Relaxed surfaces of CaW4C4 (I4/m)

Miller indices refer to the conventional cell with roughly a = 8.4 Å, c = 3.2 Å. A slab's termination, or an adsorbate's site, needn't be the most stable one. Unless it was free, the lattice is the bulk crystal's, which may come from another functional.

A (110) slab (24 C, 6 Ca and 24 W atoms), relaxed in PBEsol:
54
Lattice="6.107 0 0 -1.7014 6.2184 0 0 0 32.6914" pbc="T T F"
Ca 4.148 6.143 7.743
C 3.573 0.945 8.337
C 2.659 4.109 8.386
W 2.258 2.267 9.041
W 1.338 5.407 9.097
C 0.312 1.743 9.432
C -0.589 4.864 9.441
W 4.592 1.285 10.213
W 3.731 4.336 10.219
W 1.078 0.303 10.839
W 0.241 3.402 10.798
C 4.524 2.909 11.546
C 3.655 6.014 11.523
W 2.666 2.397 12.238
W 1.81 5.512 12.223
C 1.012 3.618 12.648
C 1.86 0.511 12.672
Ca 5.659 1.55 13.42
Ca 4.81 4.658 13.417
C 3.366 2.592 14.173
C 2.521 5.704 14.167
W 2.555 0.697 14.58
W 1.698 3.81 14.565
C -0.111 3.312 15.348
C 0.74 0.202 15.353
W 4.146 2.803 16.033
W 3.295 5.916 16.031
W 0.685 1.86 16.659
W -0.166 4.966 16.66
C 4.942 1.351 17.343
C 4.091 4.462 17.338
W 3.133 0.854 18.126
W 2.276 3.967 18.111
C 1.465 2.071 18.519
C 0.609 5.178 18.524
Ca 0.021 0.005 19.274
Ca -0.828 3.114 19.272
C 3.819 1.045 20.043
C 2.971 4.153 20.019
W 2.165 2.266 20.454
W 1.32 5.37 20.468
C 0.307 1.755 21.145
C -0.526 4.868 21.168
W 4.59 1.261 21.893
W 3.753 4.361 21.852
W 1.099 0.328 22.472
W 0.239 3.379 22.478
C 4.519 2.921 23.26
C 3.719 6.018 23.251
W 1.791 5.475 23.595
W 2.572 2.397 23.65
C 2.172 0.554 24.306
C 1.258 3.719 24.354
Ca -1.018 4.739 24.948

A (110) slab (12 C, 3 Ca and 12 W atoms), relaxed in PBEsol with the first 13 atoms held:
27
Lattice="3.2235 0 0 1.6117 5.8905 0 0 0 31.9257" pbc="T T F"
W 1.612 3.26 12.254
C 3.223 1.947 12.635
Ca 1.612 0 13.4
C 1.612 3.943 14.166
W 3.223 2.63 14.547
C 3.223 0.766 15.348
W 1.612 4.744 16.03
W 1.612 1.147 16.661
C 3.223 5.125 17.344
W 3.223 3.26 18.144
C 1.612 1.947 18.525
Ca 0 0 19.291
C 3.223 3.943 20.057
Ca 1.612 5.718 7.72
C 3.224 3.779 8.234
W 1.612 2.807 8.985
C 1.612 0.772 9.379
W 3.224 4.767 10.214
W 3.224 1.163 10.784
C 1.612 5.172 11.54
W 1.612 2.652 20.473
C 1.612 0.762 21.198
W 3.223 4.767 21.891
W 3.223 1.14 22.514
C 1.611 5.129 23.173
W 1.611 3.153 23.642
C 3.223 2.244 24.264

A (130) slab (20 C, 5 Ca and 20 W atoms), relaxed in PBEsol:
45
Lattice="3.2235 0 0 1.6117 13.1715 0 0 0 27.1468" pbc="T T F"
W 3.223 0.464 7.59
C 3.223 2.417 7.685
C 1.612 5.594 8.112
W 3.223 4.393 8.315
Ca 3.223 7.84 8.402
C 1.612 9.971 8.458
C 1.612 0.079 8.763
W 3.223 11.149 8.796
W 1.612 2.166 9.068
W 1.612 5.707 10.258
C 1.612 7.703 10.377
W 1.612 9.715 10.673
C 3.223 11.086 10.769
Ca 1.612 13.144 10.891
C 1.612 2.049 11.077
W 3.223 3.403 11.276
C 3.223 5.458 11.587
W 3.223 7.522 11.802
W 3.223 10.943 12.792
C 3.223 12.986 12.985
W 1.612 1.838 13.119
C 3.223 3.165 13.331
Ca 1.612 5.269 13.573
C 3.223 7.372 13.816
W 1.612 8.699 14.028
C 1.612 10.723 14.162
W 1.612 12.766 14.355
W 3.223 3.015 15.344
C 3.223 5.079 15.56
W 3.223 7.135 15.871
C 1.612 8.488 16.07
Ca 3.223 10.565 16.256
C 1.612 12.623 16.378
W 1.612 0.822 16.474
C 1.612 2.834 16.77
W 1.612 4.83 16.889
W 1.612 8.371 18.079
C 1.612 10.458 18.384
W 1.612 12.56 18.35
C 1.612 0.566 18.689
Ca 3.223 2.697 18.745
W 3.223 6.145 18.831
C 1.612 4.943 19.035
C 3.223 8.12 19.462
W 3.223 10.073 19.557

A (100) slab (24 C, 6 Ca and 24 W atoms), relaxed in PBEsol:
54
Lattice="6.4469 0 0 0 8.3304 0 0 0 27.5156" pbc="T T F"
Ca 0 0.29 7.624
C 1.577 2.14 8.393
C 4.869 2.145 8.394
W 1.425 5.755 8.744
W 5.021 5.753 8.742
W 3.222 3.084 9.038
W 0.001 3.1 9.127
C 1.594 7.598 9.34
C 4.85 7.599 9.333
C 3.222 5.091 9.532
C 0.001 5.051 9.943
W 1.612 1.067 10.291
W 4.834 1.067 10.288
W 3.226 6.959 10.564
W 6.44 7.062 10.731
C 3.224 2.333 10.863
C 6.445 2.286 10.922
Ca 1.616 4.214 11.692
Ca 4.829 4.213 11.687
C 3.225 6.123 12.448
C 6.444 6.139 12.552
W 6.442 1.449 12.745
W 3.227 1.486 12.71
W 1.638 7.291 13.17
W 4.809 7.291 13.183
C 3.238 3.347 13.57
C 6.432 3.34 13.586
C 1.627 0.825 13.93
C 4.821 0.818 13.946
W 3.25 5.205 14.333
W 6.42 5.205 14.345
W 1.617 2.716 14.771
W 4.831 2.679 14.805
C 1.614 6.356 14.964
C 4.833 6.373 15.068
Ca 3.23 8.283 15.829
Ca 6.442 8.281 15.824
C 1.614 1.88 16.594
C 4.834 1.832 16.653
W 1.619 5.434 16.785
W 4.833 5.536 16.952
W -0.001 3.098 17.225
W 3.225 3.099 17.227
C 1.611 7.445 17.572
C 4.837 7.404 17.984
C 0.018 4.898 18.175
C 3.208 4.896 18.183
W 1.611 1.065 18.388
W 4.837 1.082 18.478
W 0.187 6.74 18.772
W 3.038 6.742 18.774
C 0.034 2.025 19.122
C 3.19 2.02 19.121
Ca 1.612 3.875 19.892

A (121) slab (20 C, 5 Ca and 20 W atoms), relaxed in PBEsol with the first 18 atoms held:
45
Lattice="6.107 0 0 1.2761 7.5132 0 0 0 26.2382" pbc="T T F"
C 1.164 2.366 11.09
W 5.426 3.215 11.062
Ca 0 0 11.239
W 2.962 1.433 11.202
W 4.421 6.08 11.276
W 1.957 4.298 11.415
C 6.219 5.147 11.387
C 4.654 1.884 12.385
C 2.304 0.046 12.53
C 2.015 4.296 13.528
W 6.277 5.145 13.5
W 3.813 3.363 13.639
W 3.996 0.497 13.714
Ca 0.851 1.93 13.676
C 7.07 7.077 13.825
W 2.808 6.228 13.853
C 5.505 3.814 14.823
C 3.154 1.976 14.968
C 3.899 5.621 7.571
C 2.891 2.367 8.045
C 0.289 0.53 8.512
Ca 6.435 5.704 8.52
W 4.539 1.46 8.829
W 3.643 4.158 8.837
W 3.358 7.01 8.78
C 5.499 3.354 8.906
W 1.136 2.309 8.989
C 5.098 7.444 9.93
C 2.722 5.636 10.087
C 2.892 6.252 15.959
W 7.141 7.104 15.953
Ca 1.718 3.884 16.108
W 4.696 5.333 16.071
W 4.825 2.405 16.179
W 2.439 0.655 16.323
C 0.583 1.546 16.264
C 6.428 5.732 17.303
C 3.951 3.979 17.406
W 5.548 7.462 18.16
W 0.558 1.533 18.282
W 5.727 4.311 18.453
C 2.339 0.586 18.568
W 3.219 2.541 18.552
Ca 2.563 5.795 18.716
C 1.38 3.391 18.828

A (120) slab (48 C, 12 Ca and 48 W atoms), relaxed in PBEsol:
108
Lattice="6.4469 0 0 0 18.6273 0 0 0 26.1964" pbc="T T F"
Ca 0 18.217 7.65
C 0 12.958 7.699
C 3.223 12.992 7.707
C 1.578 16.135 7.719
C 4.869 16.135 7.719
W 3.223 11.031 7.849
W 0 11.015 7.858
W 0 14.98 8.083
W 3.223 15.04 8.078
C 1.617 10.853 9.077
C 4.83 10.853 9.077
W 1.617 12.927 9.099
W 4.83 12.927 9.099
C 0 7.593 9.166
C 3.223 7.579 9.171
C 0 3.325 9.439
Ca 1.61 5.504 9.442
Ca 4.837 5.504 9.442
W 1.618 8.78 9.36
W 4.829 8.78 9.36
C 3.223 3.259 9.485
C 1.594 0.113 9.609
C 4.853 0.113 9.609
W 1.638 16.705 9.736
W 4.809 16.705 9.736
W 1.582 2.16 9.867
W 4.865 2.16 9.867
W 0 0.03 11.046
W 3.223 0.06 11.008
C 1.611 13.181 11.091
C 4.836 13.181 11.091
W 3.223 14.546 11.085
W 0 14.55 11.066
C 0 16.621 11.072
C 3.223 16.629 11.091
Ca 0 11.096 11.196
Ca 3.223 11.093 11.198
C 1.611 9.039 11.329
C 4.836 9.039 11.329
C 0 5.665 11.408
C 3.223 5.658 11.416
W 0 7.685 11.431
W 3.223 7.685 11.448
W 0 3.676 11.631
W 3.223 3.667 11.62
W 1.61 5.701 12.861
W 4.837 5.701 12.861
C 0 0.225 13.041
C 3.223 0.235 13.018
W 1.61 1.569 13.038
W 4.837 1.569 13.038
C 1.614 3.633 12.971
C 4.833 3.633 12.971
Ca 1.615 16.765 13.098
Ca 4.832 16.765 13.098
C 1.614 11.269 13.225
C 4.833 11.269 13.225
W 1.61 13.333 13.158
W 4.837 13.333 13.158
C 0 14.677 13.155
C 3.223 14.667 13.178
W 1.61 9.2 13.336
W 4.837 9.2 13.336
W 0 11.226 14.565
W 3.223 11.234 14.576
W 3.223 7.217 14.748
W 0 7.217 14.766
C 0 9.237 14.789
C 3.223 9.244 14.78
C 1.611 5.863 14.867
C 4.836 5.863 14.867
Ca 0 3.806 15
Ca 3.223 3.809 14.999
W 0 0.352 15.13
W 3.223 0.356 15.111
C 1.611 1.721 15.105
C 4.836 1.721 15.105
C 0 16.909 15.124
C 3.223 16.9 15.106
W 3.223 14.841 15.188
W 0 14.871 15.15
W 1.582 12.742 16.329
W 4.865 12.742 16.329
W 1.638 16.824 16.46
W 4.809 16.824 16.46
C 1.594 14.789 16.587
C 4.853 14.789 16.587
C 3.223 11.643 16.711
W 1.618 6.121 16.836
W 4.829 6.121 16.836
Ca 1.61 9.398 16.755
Ca 4.837 9.398 16.755
C 0 11.577 16.757
C 0 7.308 17.03
C 3.223 7.323 17.026
W 1.617 1.975 17.097
W 4.83 1.975 17.097
C 1.617 4.049 17.119
C 4.83 4.049 17.119
W 0 18.549 18.114
W 3.223 18.49 18.118
W 0 3.887 18.338
W 3.223 3.871 18.347
C 0 1.943 18.498
C 3.223 1.91 18.49
Ca 0 15.312 18.547
C 1.578 17.394 18.477
C 4.869 17.394 18.477
